Relaxed structures: P6/mmm TaB2(0001) on Cmm2 V2MoO8(010)

7 cells of TaB2(0001) on 4 of V2MoO8(010), with [1-540] along [001]; the film is strained by +3.5% and −1.9% in the plane and −0.5% along its normal. The learned potential PET-MAD placed the film on the substrate, for up to three pairs of terminations. DFT then relaxed up to 6 Å on each side of the interface, with the rest of the substrate held and the rest of the film rigid, and the same atoms of each slab alone.

The interface (56 B, 12 Mo, 96 O, 28 Ta and 24 V atoms), relaxed in r2SCAN+rVV10:
216
Lattice="0 7.9982 0 -7.3084 -3.9991 0 0 0 53.76" pbc="T T F"
O -5.604 -0.55 6.504
O -1.95 -0.55 6.504
O -5.604 3.449 6.504
O -1.95 3.449 6.504
O -3.72 1.367 6.671
O -0.066 1.367 6.671
O -3.72 5.366 6.671
O -0.066 5.366 6.671
V -7.241 -0.22 6.908
V -3.586 -0.22 6.908
V -7.241 3.779 6.908
V -3.586 3.779 6.908
O -3.655 -0.401 8.643
O -3.655 3.598 8.643
O -0.001 3.598 8.643
O -0.001 7.597 8.643
O -5.537 -0.471 10.521
O -1.883 -0.471 10.521
Mo -3.784 -0.087 10.513
O -3.74 1.61 10.514
O -0.086 1.61 10.514
O -5.537 3.528 10.521
O -1.883 3.528 10.521
Mo -3.784 3.912 10.513
Mo -0.13 3.912 10.513
O -3.74 5.609 10.514
O -0.086 5.609 10.514
Mo -0.13 7.912 10.513
O -3.654 -0.395 12.379
O -3.654 3.604 12.379
O 0 3.604 12.379
O 0 7.604 12.379
V -3.654 -0.026 14.112
O -3.654 1.577 14.104
O 0 1.577 14.104
V -3.654 3.973 14.112
V 0 3.973 14.112
O -3.654 5.576 14.104
O 0 5.576 14.104
V 0 7.972 14.112
O -5.481 -0.349 14.514
O -1.827 -0.349 14.514
O -5.481 3.65 14.514
O -1.827 3.65 14.514
O -3.654 -0.349 16.091
O -3.654 3.65 16.091
O 0 3.65 16.091
O 0 7.649 16.091
O -5.481 -2.422 16.501
V -5.481 -0.026 16.493
V -1.827 -0.026 16.493
O -5.481 1.577 16.501
O -1.827 1.577 16.501
V -5.481 3.973 16.493
V -1.827 3.973 16.493
O -1.827 5.576 16.501
O -5.481 -0.395 18.225
O -1.827 -0.395 18.225
O -5.481 3.604 18.225
O -1.827 3.604 18.225
O -5.481 -2.396 20.102
O -3.654 -0.464 20.102
Mo -5.481 -0.102 20.102
Mo -1.827 -0.102 20.102
O -5.481 1.603 20.102
O -1.827 1.603 20.102
O -3.654 3.535 20.102
O 0 3.535 20.102
Mo -5.481 3.897 20.102
Mo -1.827 3.897 20.102
O -1.827 5.603 20.102
O 0 7.534 20.102
O -5.481 -0.395 21.978
O -1.827 -0.395 21.978
O -5.481 3.604 21.978
O -1.827 3.604 21.978
O -5.481 -2.422 23.703
V -5.481 -0.026 23.711
V -1.827 -0.026 23.711
O -5.481 1.577 23.703
O -1.827 1.577 23.703
V -5.481 3.973 23.711
V -1.827 3.973 23.711
O -1.827 5.576 23.703
O -3.654 -0.349 24.113
O -3.654 3.65 24.113
O 0 3.65 24.113
O 0 7.649 24.113
O -5.481 -0.349 25.69
O -1.827 -0.349 25.69
O -5.481 3.65 25.69
O -1.827 3.65 25.69
V -3.654 -0.026 26.092
O -3.654 1.577 26.1
O 0 1.577 26.1
V -3.654 3.973 26.092
V 0 3.973 26.092
O -3.654 5.576 26.1
O 0 5.576 26.1
V 0 7.972 26.092
O -3.654 -0.395 27.824
O -3.654 3.604 27.824
O 0 3.604 27.824
O 0 7.604 27.824
O -5.505 -0.588 29.706
Mo -3.682 -0.172 29.663
O -1.809 3.422 29.747
O -5.467 3.491 29.731
Mo -3.647 3.811 29.663
Mo -0.006 3.847 29.655
O -0.004 5.556 29.678
Mo -0.009 7.816 29.671
O -1.858 -0.512 29.797
O -3.695 1.536 29.754
O -0.01 1.518 29.836
O -3.62 5.513 29.814
O -3.878 -0.423 31.691
O -7.282 -0.221 31.701
O -7.201 3.377 31.656
O -3.544 3.422 31.727
V -6.967 3.395 33.309
V -3.966 -0.448 33.367
V -7.288 -0.159 33.382
V -3.45 3.122 33.356
O -1.605 3.107 33.711
O -5.276 3.815 33.736
O -2.524 -1.288 33.818
O -5.73 -1.071 33.765
O -3.771 1.328 33.78
O -6.964 1.601 33.769
O -0.543 0.759 33.923
O -3.222 4.498 34.735
Ta -5.898 -1.082 35.823
Ta -6.977 1.683 35.836
Ta -1.713 3.434 35.787
Ta -4.946 3.972 35.78
Ta -2.804 6.304 35.779
Ta -0.684 0.569 35.853
Ta -3.82 1.163 35.864
B -6.27 -2.857 37.389
B -4.514 -2.294 37.37
B -4.18 -0.573 37.398
B -2.448 0.018 37.407
B -5.558 0.579 37.408
B -2.105 1.734 37.393
B -5.255 2.294 37.383
B -0.327 2.279 37.408
B -3.479 2.878 37.39
B -6.645 3.413 37.43
B -0.016 3.988 37.41
B -3.143 4.574 37.444
B -1.396 5.139 37.386
B -1.072 6.848 37.389
Ta -5.918 -1.144 39.093
Ta -0.716 0.581 39.087
Ta -3.847 1.145 39.096
Ta -6.971 1.713 39.091
Ta -1.746 3.42 39.09
Ta -4.887 3.999 39.088
Ta -2.786 6.287 39.084
B -6.278 -2.855 40.712
B -4.533 -2.285 40.712
B -4.189 -0.57 40.712
B -2.445 0 40.712
B -5.577 0.571 40.712
B -2.101 1.715 40.712
B -5.234 2.286 40.712
B -0.357 2.285 40.712
B -3.489 2.857 40.712
B -6.621 3.428 40.712
B -0.013 4 40.712
B -3.145 4.571 40.712
B -1.401 5.142 40.712
B -1.057 6.857 40.712
Ta -5.927 -1.142 42.359
Ta -0.707 0.572 42.359
Ta -3.839 1.143 42.359
Ta -6.972 1.714 42.359
Ta -1.751 3.428 42.359
Ta -4.883 4 42.359
Ta -2.795 6.285 42.359
B -6.279 -2.857 43.99
B -4.532 -2.285 43.99
B -4.191 -0.572 43.99
B -2.444 0 43.99
B -5.576 0.572 43.99
B -2.103 1.713 43.99
B -5.235 2.285 43.99
B -0.356 2.286 43.99
B -3.488 2.857 43.99
B -6.62 3.428 43.99
B -0.015 3.999 43.99
B -3.147 4.57 43.99
B -1.4 5.142 43.99
B -1.059 6.855 43.99
Ta -5.927 -1.144 45.618
Ta -0.707 0.57 45.618
Ta -3.839 1.141 45.618
Ta -6.971 1.713 45.618
Ta -1.751 3.426 45.618
Ta -4.883 3.998 45.618
Ta -2.795 6.283 45.618
B -6.28 -2.863 47.236
B -4.528 -2.282 47.235
B -4.192 -0.578 47.236
B -2.44 0.003 47.235
B -5.572 0.574 47.235
B -2.104 1.708 47.236
B -5.236 2.279 47.236
B -0.351 2.288 47.235
B -3.484 2.86 47.235
B -6.616 3.431 47.235
B -0.016 3.993 47.236
B -3.148 4.564 47.236
B -1.395 5.145 47.235
B -1.06 6.849 47.236

The strained slab of P6/mmm TaB2(0001) alone (56 B and 28 Ta atoms), relaxed in r2SCAN+rVV10:
84
Lattice="0 7.9982 0 -7.3084 -3.9991 0 0 0 25.6" pbc="T T F"
Ta -5.969 -1.123 7.161
Ta -0.749 0.591 7.161
Ta -3.881 1.163 7.161
Ta -7.013 1.734 7.161
Ta -1.793 3.448 7.161
Ta -4.925 4.019 7.161
Ta -2.837 6.304 7.161
B -6.324 -2.837 8.66
B -4.57 -2.265 8.66
B -4.236 -0.551 8.66
B -2.482 0.02 8.66
B -5.614 0.591 8.66
B -2.148 1.734 8.66
B -5.28 2.305 8.66
B -0.394 2.305 8.66
B -3.526 2.876 8.66
B -6.658 3.448 8.66
B -0.06 4.019 8.66
B -3.192 4.59 8.66
B -1.438 5.162 8.66
B -1.104 6.875 8.66
Ta -5.969 -1.123 10.331
Ta -0.749 0.591 10.331
Ta -3.881 1.163 10.331
Ta -7.013 1.734 10.331
Ta -1.793 3.448 10.331
Ta -4.925 4.019 10.331
Ta -2.837 6.304 10.331
B -6.319 -2.836 11.968
B -4.575 -2.266 11.968
B -4.231 -0.551 11.968
B -2.487 0.019 11.968
B -5.619 0.591 11.968
B -2.143 1.734 11.968
B -5.275 2.305 11.968
B -0.399 2.305 11.968
B -3.531 2.876 11.968
B -6.663 3.447 11.968
B -0.055 4.019 11.968
B -3.187 4.591 11.968
B -1.443 5.161 11.968
B -1.099 6.876 11.968
Ta -5.969 -1.123 13.616
Ta -0.749 0.591 13.616
Ta -3.881 1.162 13.616
Ta -7.013 1.734 13.616
Ta -1.793 3.448 13.616
Ta -4.925 4.019 13.616
Ta -2.837 6.304 13.616
B -6.321 -2.838 15.247
B -4.574 -2.265 15.247
B -4.233 -0.553 15.247
B -2.486 0.02 15.247
B -5.618 0.591 15.247
B -2.144 1.733 15.247
B -5.277 2.304 15.247
B -0.398 2.305 15.247
B -3.53 2.876 15.247
B -6.662 3.448 15.247
B -0.056 4.018 15.247
B -3.189 4.589 15.247
B -1.442 5.161 15.247
B -1.1 6.874 15.247
Ta -5.969 -1.125 16.875
Ta -0.749 0.589 16.875
Ta -3.881 1.161 16.875
Ta -7.013 1.732 16.875
Ta -1.793 3.446 16.875
Ta -4.925 4.017 16.875
Ta -2.837 6.302 16.875
B -6.322 -2.843 18.493
B -4.569 -2.263 18.492
B -4.233 -0.558 18.493
B -2.481 0.022 18.492
B -5.613 0.594 18.492
B -2.145 1.727 18.493
B -5.278 2.298 18.493
B -0.393 2.308 18.492
B -3.525 2.879 18.492
B -6.657 3.45 18.492
B -0.057 4.012 18.493
B -3.189 4.583 18.493
B -1.437 5.164 18.492
B -1.101 6.869 18.493
